Relaxed structures: P6/mmm LaCu2(10-11) on Pmc21 AlGaN2(010) [wurtzite (10-10)]

3 cells of LaCu2(10-11) on 4 of AlGaN2(010), with [1-10-1] along [20-1]; the film is strained by −2.2% and −4.8% in the plane and +5.3% along its normal. The learned potential PET-MAD placed the film on the substrate, for up to three pairs of terminations. DFT then relaxed up to 6 Å on each side of the interface, with the rest of the substrate held and the rest of the film rigid, and the same atoms of each slab alone.

The interface (32 Al, 30 Cu, 32 Ga, 15 La and 64 N atoms), relaxed in r2SCAN+rVV10:
173
Lattice="6.2829 5.0877 0 -6.2829 5.0877 0 0 0 48" pbc="T T F"
N 0 1.965 7.304
N -3.141 7.053 7.304
N 0 7.053 7.304
N 3.142 7.053 7.304
Ga 0 0.17 7.518
Ga -3.142 5.258 7.518
Ga 0 5.258 7.518
Ga 3.141 5.258 7.518
Al -1.57 2.531 8.066
Al 1.572 2.531 8.066
Al -1.57 7.619 8.066
Al 1.572 7.619 8.066
N -4.712 4.422 8.173
N -1.57 4.422 8.173
N 1.571 4.422 8.173
N 4.713 4.422 8.173
N -1.571 1.895 9.908
N 1.57 1.895 9.908
N -1.571 6.983 9.908
N 1.57 6.983 9.908
Al -4.712 5.1 9.992
Al -1.571 5.1 9.992
Al 1.571 5.1 9.992
Al 4.712 5.1 9.992
Ga -0.001 2.53 10.836
N -3.142 4.499 10.818
N 0 4.499 10.818
N 3.141 4.499 10.818
Ga -3.142 7.618 10.836
Ga -0.001 7.618 10.836
Ga 3.141 7.618 10.836
N 0 9.587 10.818
Ga 0 0.002 12.675
N 0 1.963 12.704
Ga -3.142 5.09 12.675
Ga 0 5.09 12.675
Ga 3.142 5.09 12.675
N -3.142 7.051 12.704
N 0 7.051 12.704
N 3.142 7.051 12.704
Al -1.571 2.544 13.577
Al 1.571 2.544 13.577
N -4.712 4.433 13.614
N -1.571 4.433 13.614
N 1.571 4.433 13.614
N 4.712 4.433 13.614
Al -1.571 7.632 13.577
Al 1.571 7.632 13.577
N -1.571 1.889 15.342
N 1.571 1.889 15.342
N -1.571 6.976 15.342
N 1.571 6.977 15.342
Al -4.712 5.088 15.379
Al -1.571 5.088 15.379
Al 1.571 5.088 15.379
Al 4.712 5.088 15.379
Ga -3.142 2.546 16.28
Ga 0 2.546 16.28
Ga 3.142 2.546 16.28
N -3.142 4.507 16.251
N 0 4.507 16.251
N 3.142 4.507 16.251
Ga 0 7.634 16.28
N 0 9.595 16.251
Ga 0 0.002 18.111
N 0 1.963 18.14
Ga -3.142 5.09 18.111
Ga 0 5.09 18.111
Ga 3.142 5.09 18.111
N -3.142 7.051 18.14
N 0 7.051 18.14
N 3.142 7.051 18.14
Al -1.571 2.544 19.012
Al 1.571 2.544 19.012
N -4.712 4.433 19.049
N -1.571 4.433 19.049
N 1.571 4.433 19.049
N 4.712 4.433 19.049
Al -1.571 7.632 19.012
Al 1.571 7.632 19.012
N -1.571 1.889 20.777
N 1.571 1.889 20.777
Al -4.712 5.088 20.814
Al -1.571 5.088 20.814
Al 1.571 5.088 20.814
Al 4.712 5.088 20.814
N -1.571 6.976 20.777
N 1.571 6.977 20.777
Ga -3.142 2.546 21.715
Ga 0 2.546 21.715
Ga 3.142 2.546 21.715
N -3.142 4.507 21.686
N 0 4.507 21.686
N 3.142 4.507 21.686
Ga 0 7.634 21.715
N 0 9.595 21.686
Ga -0.002 0.003 23.544
Ga -3.147 5.103 23.521
Ga 0.005 5.104 23.52
Ga 3.143 5.091 23.544
N 0.004 1.96 23.569
N 3.137 7.048 23.57
N -3.143 7.059 23.588
N 0.001 7.059 23.588
Al -1.571 2.535 24.441
N -1.571 4.427 24.413
Al 1.558 2.552 24.467
N -4.7 4.442 24.454
N 1.558 4.441 24.452
N 4.712 4.448 24.474
Al 1.582 7.641 24.468
Al -1.571 7.655 24.467
Al -1.57 5.086 26.134
N -1.571 1.896 26.207
Al -4.679 5.09 26.213
Al 1.535 5.089 26.208
N -1.572 6.976 26.25
N 1.541 1.899 26.253
Al 4.711 5.091 26.263
N 1.597 6.985 26.253
N -3.11 4.544 27.121
N -0.031 4.546 27.126
N 3.111 4.491 27.063
N 0.026 9.578 27.065
Ga -3.155 7.605 27.232
Ga 0.011 7.603 27.233
Ga -3.11 2.576 27.256
Ga -0.033 2.577 27.26
La -1.587 4.96 29.062
La 2.483 4.917 29.245
Cu -1.59 1.971 29.318
La -5.671 4.913 29.258
Cu -3.61 7.058 29.66
Cu 0.428 7.058 29.67
Cu 0.438 2.689 30.378
Cu 2.666 7.778 30.381
Cu -1.594 8.085 30.408
Cu 4.689 5.465 31.386
Cu -3.669 5.37 31.55
Cu 0.487 5.366 31.553
La -1.592 3.283 32.487
La 2.578 3.266 32.518
Cu -1.59 6.281 32.517
La 0.522 8.355 32.52
Cu 0.492 1.151 32.561
Cu 2.606 6.239 32.561
Cu 0.502 2.538 34.653
Cu -1.592 7.625 34.653
Cu 2.596 7.625 34.653
La -3.686 5.495 35.136
La 0.502 5.495 35.136
La 4.691 5.495 35.136
Cu -1.592 3.363 35.618
Cu 2.597 3.363 35.618
Cu 0.502 8.45 35.618
Cu -5.782 4.926 37.593
Cu -1.594 4.926 37.593
Cu 2.595 4.926 37.593
La 0.501 2.799 37.759
La -1.593 7.887 37.759
La 2.595 7.887 37.759
Cu -3.689 5.71 38.68
Cu 0.5 5.71 38.68
Cu 4.689 5.71 38.68
Cu -1.599 2.756 40.013
Cu 2.589 2.756 40.013
Cu 0.495 7.844 40.013
Cu -3.694 3.789 40.532
Cu 0.495 3.789 40.532
Cu -1.6 8.877 40.532
La 0.492 0.704 40.819
La -1.602 5.792 40.819
La 2.586 5.792 40.819

The strained slab of P6/mmm LaCu2(10-11) alone (30 Cu and 15 La atoms), relaxed in r2SCAN+rVV10:
45
Lattice="6.2829 5.0877 0 -6.2829 5.0877 0 0 0 25.6" pbc="T T F"
La -5.783 5.309 7.071
La -1.596 5.308 7.073
La 2.591 5.309 7.07
Cu -1.596 2.221 7.359
Cu 2.593 2.222 7.359
Cu 0.497 7.31 7.358
Cu -3.69 3.283 7.845
Cu 0.499 3.285 7.842
Cu -1.596 8.377 7.837
Cu -3.689 5.426 9.223
Cu 0.5 5.426 9.222
Cu 4.688 5.426 9.221
La -1.594 3.267 10.148
La 2.595 3.268 10.147
La 0.499 8.355 10.147
Cu 0.499 1.136 10.296
Cu -1.595 6.222 10.298
Cu 2.594 6.224 10.294
Cu 0.5 2.651 12.314
Cu -1.594 7.738 12.314
Cu 2.595 7.738 12.314
La -3.688 5.608 12.797
La 0.501 5.608 12.797
La 4.689 5.608 12.797
Cu -1.594 3.476 13.279
Cu 2.595 3.476 13.279
Cu 0.5 8.563 13.279
Cu -5.784 5.039 15.254
Cu -1.596 5.039 15.254
Cu 2.593 5.039 15.254
La 0.499 2.912 15.42
La -1.595 8 15.42
La 2.593 8 15.42
Cu -3.691 5.824 16.341
Cu 0.498 5.824 16.341
Cu 4.687 5.824 16.341
Cu -1.601 2.869 17.674
Cu 2.587 2.869 17.674
Cu 0.493 7.957 17.674
Cu -3.696 3.902 18.193
Cu 0.493 3.902 18.193
Cu 4.681 3.902 18.193
La 0.49 0.817 18.481
La -1.604 5.905 18.481
La 2.584 5.905 18.481
